Relaxed surfaces of CsGaSCl2 (Pnma)

Miller indices refer to the conventional cell with roughly a = 6.3 Å, b = 7.4 Å, c = 14.6 Å. A slab's termination, or an adsorbate's site, needn't be the most stable one. Unless it was free, the lattice is the bulk crystal's, which may come from another functional.

A (001) slab (8 Cl, 4 Cs, 4 Ga and 4 S atoms), relaxed in r2SCAN:
20
Lattice="6.2114 0 0 0 7.2394 0 0 0 27.6168" pbc="T T F"
Cl 4.316 3.627 8.307
Cl 4.316 7.232 8.307
Cs 1.214 5.43 8.546
S 1.362 1.81 9.058
Ga 3.587 1.81 9.405
Ga 0.46 1.81 11.084
S 4.467 1.81 11.461
Cl 1.239 0.008 12.219
Cl 1.239 3.612 12.219
Cs 4.338 5.43 12.377
Cs 1.874 1.81 15.24
Cl 4.973 3.627 15.398
Cl 4.973 7.232 15.398
S 1.744 5.43 16.156
Ga 5.751 5.43 16.533
Ga 2.625 5.43 18.212
S 4.849 5.43 18.559
Cs 4.998 1.81 19.071
Cl 1.895 0.008 19.31
Cl 1.895 3.612 19.31

A (011) slab (16 Cl, 8 Cs, 8 Ga and 8 S atoms), relaxed in r2SCAN:
40
Lattice="6.2114 0 0 0 15.953 0 0 0 27.8246" pbc="T T F"
Cl 5.125 6.651 8.236
Cl 4.193 14.627 8.236
Cs 5.218 1.895 8.795
Cs 4.099 9.872 8.795
Cl 2.049 2.934 10.003
Cl 1.057 10.91 10.003
S 1.9 6.65 10.162
S 1.206 14.627 10.162
Ga 5.906 6.308 10.299
Ga 3.411 14.284 10.299
Ga 2.786 4.824 11.047
Ga 0.32 12.8 11.047
S 4.998 4.478 11.207
S 4.32 12.455 11.207
Cl 4.206 0.064 11.563
Cl 5.111 8.041 11.563
Cs 1.139 1.111 13.055
Cl 1.983 4.595 13.148
Cs 1.966 9.087 13.055
Cl 1.122 12.572 13.148
Cl 4.228 1.975 14.676
Cl 5.089 9.951 14.676
Cs 5.072 5.46 14.77
Cs 4.245 13.436 14.77
Cl 2.006 6.506 16.261
Cl 1.1 14.483 16.261
S 1.214 2.092 16.618
S 1.892 10.069 16.618
Ga 3.425 1.747 16.778
Ga 5.892 9.723 16.778
Ga 0.305 0.263 17.525
Ga 2.8 8.239 17.525
S 5.005 7.897 17.662
S 4.312 15.873 17.662
Cl 4.163 3.637 17.821
Cl 5.155 11.613 17.821
Cs 0.993 4.675 19.03
Cs 2.113 12.652 19.03
Cl 2.019 7.896 19.589
Cl 1.087 15.873 19.589

A (012) slab (24 Cl, 12 Cs, 12 Ga and 12 S atoms), relaxed in r2SCAN with the first 38 atoms held:
60
Lattice="6.2114 0 0 0 20.291 0 0 0 34.4044" pbc="T T F"
S 1.668 12.369 12.543
Ga 5.667 12.117 12.801
Cl 4.904 14.2 13.233
Cl 4.413 4.083 13.262
Cl 1.308 18.976 13.535
Cl 1.798 8.86 13.563
Ga 2.561 10.943 13.996
S 4.774 10.69 14.253
Cs 1.803 15.559 14.461
Cs 4.408 20.229 14.871
S 1.438 4.807 15.079
Ga 3.651 4.554 15.337
Cl 4.413 6.637 15.769
Cl 4.904 16.812 15.798
Cl 1.308 1.297 16.099
Cl 1.798 11.414 16.071
Ga 0.545 3.38 16.532
S 4.544 3.128 16.789
Cs 1.302 7.996 16.997
Cs 4.909 12.666 17.407
S 1.668 17.535 17.615
Ga 5.667 17.282 17.872
Cl 4.413 9.249 18.334
Cl 4.904 19.365 18.305
Cl 1.308 3.851 18.607
Cl 1.798 14.026 18.635
Ga 2.561 16.109 19.068
S 4.774 15.856 19.325
Cs 1.803 0.434 19.533
Cs 4.408 5.104 19.943
S 1.438 9.972 20.151
Ga 3.651 9.72 20.408
Cl 4.413 11.803 20.841
Cl 4.904 1.686 20.87
Cl 1.798 16.579 21.143
Cl 1.308 6.463 21.171
Ga 0.545 8.546 21.604
S 4.544 8.294 21.861
Cl 4.438 18.726 8.356
Cs 4.329 15.239 9.92
S 1.409 19.758 9.998
Ga 3.618 19.465 10.263
Cl 4.353 1.293 10.732
Cl 4.884 11.675 10.747
Cl 1.241 16.271 11.129
Ga 0.489 18.401 11.463
S 4.514 18.188 11.891
Cs 1.277 2.21 12.211
Cs 4.921 7.717 12.484
Cs 1.29 12.946 21.921
Cs 4.935 18.453 22.193
S 1.697 2.475 22.513
Ga 5.723 2.262 22.941
Cl 4.971 4.392 23.276
Cl 1.328 8.988 23.657
Cl 1.858 19.37 23.672
Ga 2.593 1.198 24.141
S 4.802 0.905 24.406
Cs 1.882 5.424 24.484
Cl 1.773 1.937 26.048

A (010) slab (16 Cl, 8 Cs, 8 Ga and 8 S atoms), relaxed in r2SCAN with the first 16 atoms held:
40
Lattice="6.2114 0 0 0 14.2158 0 0 0 30.8179" pbc="T T F"
Cs 4.909 1.489 13.599
Cs 1.803 5.618 13.599
S 4.544 9.464 13.599
Ga 0.545 9.824 13.599
Ga 3.651 11.5 13.599
S 1.438 11.86 13.599
Cl 1.798 1.566 15.429
Cl 4.904 5.542 15.429
Cl 1.308 8.674 15.389
Cl 4.413 12.65 15.389
S 4.774 2.356 17.219
Ga 2.561 2.716 17.219
Ga 5.667 4.392 17.219
S 1.668 4.752 17.219
Cs 4.408 8.597 17.219
Cs 1.302 12.726 17.219
Cl 2.042 1.526 8.286
Cl 5.148 5.582 8.286
S 5.024 2.318 10.039
Ga 2.835 2.766 9.954
Ga 5.941 4.342 9.954
S 1.919 4.789 10.039
Cs 4.194 8.106 10.198
Cs 1.088 13.217 10.198
Cl 1.217 8.689 11.747
Cl 4.322 12.635 11.747
Cl 1.983 1.739 11.873
Cl 5.088 5.369 11.873
Cl 1.123 8.847 18.945
Cl 4.229 12.477 18.945
Cl 1.889 1.581 19.071
Cl 4.995 5.527 19.071
Cs 5.123 0.998 20.62
Cs 2.018 6.11 20.62
S 4.293 9.426 20.779
S 1.187 11.897 20.779
Ga 0.271 9.874 20.864
Ga 3.376 11.45 20.864
Cl 1.063 8.634 22.532
Cl 4.169 12.69 22.532
